Relaxed surfaces of Ti2NO (R-3m)

Miller indices refer to the conventional cell with roughly a = 3.0 Å, c = 14.9 Å. A slab's termination, or an adsorbate's site, needn't be the most stable one. Unless it was free, the lattice is the bulk crystal's, which may come from another functional.

A (10-14) slab (4 N, 4 O and 8 Ti atoms), relaxed in RPBE:
16
Lattice="3.043 0 0 0 6.1271 0 0 0 21.3491" pbc="T T F"
N 1.522 4.623 7.27
O 1.522 1.573 7.439
Ti 0 3.239 7.57
Ti 0 6.012 7.56
Ti 1.522 4.682 9.462
Ti 1.522 1.426 9.642
O 0 3.073 9.643
N 0 6.124 9.598
Ti 0 0.085 11.708
O 1.522 4.565 11.706
N 1.522 1.514 11.751
Ti 0 2.956 11.887
Ti 1.522 1.626 13.789
Ti 1.522 4.4 13.78
O 0 6.066 13.91
N 0 3.015 14.079

A (10-14) slab with H added as an adsorbate (1 H, 8 N, 8 O and 16 Ti atoms), relaxed in RPBE with the first 16 atoms held:
33
Lattice="6.086 0 0 0 6.1271 0 0 0 21.3491" pbc="T T F"
N 1.522 4.623 6.02
N 4.565 4.623 6.02
O 1.522 1.573 6.189
O 4.565 1.573 6.189
Ti 0 3.239 6.32
Ti 3.043 3.239 6.32
Ti 0 6.012 6.31
Ti 3.043 6.012 6.31
Ti 1.522 4.682 8.212
Ti 4.565 4.682 8.212
N 0 6.124 8.348
N 3.043 6.124 8.348
Ti 1.522 1.426 8.392
Ti 4.565 1.426 8.392
O 0 3.073 8.393
O 3.043 3.073 8.393
Ti 3.054 0.087 10.452
Ti 6.075 0.087 10.452
N 1.522 1.497 10.488
N 4.565 1.508 10.503
O 1.522 4.554 10.485
O 4.565 4.557 10.468
Ti 3.047 2.939 10.628
Ti 6.082 2.939 10.628
Ti 1.522 1.6 12.527
Ti 4.565 1.6 12.549
Ti 1.522 4.367 12.563
O 0.013 6.055 12.585
O 3.03 6.055 12.585
N 3.044 2.999 12.803
N 6.085 2.999 12.803
Ti 4.565 4.389 12.8
H 4.565 4.641 14.539

A (10-14) slab with H added as an adsorbate (1 H, 8 N, 8 O and 16 Ti atoms), relaxed in RPBE with the first 16 atoms held:
33
Lattice="6.086 0 0 0 6.1271 0 0 0 21.3491" pbc="T T F"
N 1.522 4.623 6.02
N 4.565 4.623 6.02
O 1.522 1.573 6.189
O 4.565 1.573 6.189
Ti 0 3.239 6.32
Ti 3.043 3.239 6.32
Ti 0 6.012 6.31
Ti 3.043 6.012 6.31
Ti 1.522 4.682 8.212
Ti 4.565 4.682 8.212
N 0 6.124 8.348
N 3.043 6.124 8.348
Ti 1.522 1.426 8.392
Ti 4.565 1.426 8.392
O 0 3.073 8.393
O 3.043 3.073 8.393
Ti 0 0.099 10.425
Ti 3.043 0.062 10.467
N 1.503 1.506 10.485
N 4.583 1.506 10.485
O 1.536 4.553 10.512
O 4.55 4.553 10.512
Ti 3.043 2.899 10.598
Ti 0 2.99 10.688
Ti 1.549 1.533 12.518
Ti 4.537 1.533 12.518
O 0 6.037 12.475
O 3.043 6.117 12.618
N 0 2.777 12.839
N 3.043 3.009 12.762
Ti 1.305 4.312 12.754
Ti 4.781 4.312 12.754
H 0 4.61 14.282
